Relaxed structures: FrVTe2

The amount of Cs in FrVTe2 was varied, by putting it in place of one Fr atom in cells of 32 and 16 atoms. In each cell the atoms and the lattice relaxed.

FrVTe2 (C2/c), spin-polarized, relaxed in PBEsol:
{"group": "C2/c", "cell": {"a": 8.095, "b": 13.522, "c": 6.082, "beta": 111.97}, "sites": [["Fr", "4e", 0, 0.145, 0.75], ["Te", "8f", 0.1918, 0.3922, 0.5947], ["V", "4e", 0, 0.4998, 0.75]]}

Cs substituting for Fr in FrVTe2 (C2/c), 12.5% Cs, spin-polarized, relaxed in HSE06:
32
Lattice="6.7518 6.937 -5.7487 6.7518 -6.937 -5.7487 -3.6243 0 -11.8959" pbc="T T T"
Fr 8.037 1.969 -19.014
Te 4.507 1.471 -17.028
V 2.518 -0.019 -16.178
Fr 2.515 4.976 -16.182
Fr 6.793 -1.973 -16.093
V 11.063 -0.037 -15.984
Te 0.53 1.471 -15.325
Te 4.814 -5.483 -15.229
Te 9.073 1.457 -15.135
Te 3.28 -1.449 -14.108
V 1.285 0.034 -13.257
Cs 5.557 1.949 -13.159
V 9.829 0.034 -13.061
Te -0.699 -1.46 -12.412
Te 3.581 5.444 -12.301
Te 7.834 -1.449 -12.209
Te 2.042 1.457 -11.182
Te 6.3 -5.483 -11.089
Te 10.584 1.471 -10.992
V 0.051 -0.037 -10.334
Fr 4.321 -1.973 -10.224
V 8.597 -0.019 -10.139
Te 6.608 1.471 -9.29
Te 0.782 -1.493 -8.267
Te 5.062 5.478 -8.157
Te 9.349 -1.452 -8.07
V -1.195 0.012 -7.41
Fr 3.077 1.969 -7.303
Fr 7.369 -4.969 -7.211
V 7.369 0.048 -7.211
Te 5.39 -1.452 -6.351
Fr 1.847 -1.961 -4.387

Cs substituting for Fr in FrVTe2 (C2/c), 12.5% Cs, spin-polarized, relaxed in PBEsol:
32
Lattice="6.4096 6.7437 -5.5357 6.4096 -6.7437 -5.5357 -3.3367 0 -11.3321" pbc="T T T"
Fr 7.711 1.952 -18.207
Te 4.408 1.466 -16.296
V 2.487 0.01 -15.456
Fr 2.481 4.796 -15.471
Fr 6.519 -1.958 -15.408
V 10.541 -0.001 -15.335
Te 4.614 -5.293 -14.561
Te 0.563 1.462 -14.616
Te 8.614 1.454 -14.493
Te 3.228 -1.451 -13.502
V 1.307 0.001 -12.666
Cs 5.334 1.938 -12.602
V 9.361 0.001 -12.538
Te -0.614 -1.455 -11.827
Te 3.42 5.261 -11.75
Te 7.44 -1.451 -11.702
Te 2.053 1.454 -10.711
Te 6.054 -5.293 -10.643
Te 10.105 1.462 -10.588
V 0.127 -0.001 -9.869
Fr 4.149 -1.958 -9.796
V 8.181 0.01 -9.748
Te 6.26 1.466 -8.908
Te 0.838 -1.483 -7.918
Te 8.915 -1.446 -7.788
Te 4.872 5.289 -7.841
V -1.076 -0.019 -7.066
Fr 2.957 1.952 -6.997
Fr 7.002 -4.791 -6.936
V 7.002 0.019 -6.936
Te 5.089 -1.446 -6.084
Fr 1.777 -1.948 -4.198

Cs substituting for Fr in FrVTe2 (C2/c), 12.5% Cs, spin-polarized, relaxed in r2SCAN:
32
Lattice="6.7038 6.9453 -5.8949 6.7038 -6.9453 -5.8949 -3.2839 0 -11.829" pbc="T T T"
Fr 8.24 1.971 -19.191
Te 4.757 1.516 -17.16
Fr 6.962 -1.973 -16.245
V 11.123 0.04 -16.228
V 2.795 0.061 -16.242
Fr 2.79 4.978 -16.246
Te 5.014 -5.448 -15.311
Te 0.825 1.507 -15.322
Te 9.154 1.494 -15.31
Te 3.505 -1.485 -14.212
V 1.531 -0.045 -13.295
V 9.859 -0.045 -13.276
Cs 5.695 1.949 -13.286
Te -0.431 -1.504 -12.379
Te 7.884 -1.485 -12.359
Te 3.745 5.409 -12.354
Te 6.375 -5.448 -11.261
Te 2.235 1.494 -11.261
Te 10.565 1.507 -11.249
Fr 4.427 -1.973 -10.326
V 0.266 0.04 -10.343
V 8.594 0.061 -10.329
Te 6.632 1.516 -9.411
Te 0.94 -1.536 -8.322
Te 9.294 -1.487 -8.298
Te 5.116 5.442 -8.297
Fr 7.337 -4.973 -7.371
V -1.009 -0.072 -7.391
V 7.337 -0.026 -7.371
Fr 3.15 1.971 -7.38
Te 5.379 -1.487 -6.444
Fr 1.896 -1.967 -4.43

Cs substituting for Fr in FrVTe2 (C2/c), 25% Cs, spin-polarized, relaxed in HSE06:
16
Lattice="-8.5538 0 -0.1916 1.8047 -6.9155 5.9427 1.8047 6.9155 5.9427" pbc="T T T"
V -4.894 -0.024 1.362
Te -6.884 1.462 2.215
Te -4.162 -1.481 3.423
Cs -6.131 -4.971 4.289
V -6.131 0.028 4.289
Fr -1.854 1.965 4.385
Te -3.85 5.47 5.228
Te 0.453 -1.481 5.347
Te -5.378 1.462 6.364
Te -1.095 -5.453 6.456
Fr -3.095 -1.961 7.296
V 1.186 -0.024 7.408
Fr 1.191 4.955 7.417
Te -0.808 1.463 8.257
Te 1.946 -1.446 9.485
V -0.049 0.034 10.328

Cs substituting for Fr in FrVTe2 (C2/c), 25% Cs, spin-polarized, relaxed in PBEsol:
16
Lattice="-8.0603 0 -0.1243 1.6606 -6.7357 5.6612 1.6606 6.7357 5.6612" pbc="T T T"
V -4.614 0.007 1.327
Te -6.537 1.459 2.167
Te -3.9 -1.469 3.281
Cs -5.807 -4.797 4.137
V -5.807 0.002 4.137
Fr -1.777 1.952 4.199
Te -3.699 5.287 5.035
Te 0.346 -1.469 5.118
Te -1.024 -5.278 6.149
Te -5.078 1.459 6.108
Fr -2.962 -1.953 6.996
V 1.06 0.007 7.071
Fr 1.068 4.782 7.064
Te -0.87 1.457 7.91
Te 1.806 -1.449 9.025
V -0.117 0.003 9.861

Cs substituting for Fr in FrVTe2 (C2/c), 25% Cs, spin-polarized, relaxed in r2SCAN:
16
Lattice="-8.3325 0 -0.0159 1.6366 -6.9281 5.9099 1.6366 6.9281 5.9099" pbc="T T T"
V -4.796 0.051 1.464
Te -6.757 1.505 2.384
Te -4.118 -1.519 3.486
Cs -6.063 -4.981 4.419
V -6.063 -0.049 4.419
Fr -1.897 1.969 4.426
Te -3.871 5.445 5.337
Te 0.323 -1.519 5.366
Te -1.185 -5.43 6.458
Te -5.37 1.505 6.453
Fr -3.163 -1.966 7.368
V 1.002 0.051 7.389
Fr 1.006 4.962 7.395
Te -0.973 1.498 8.305
Te 1.713 -1.483 9.425
V -0.261 -0.039 10.336
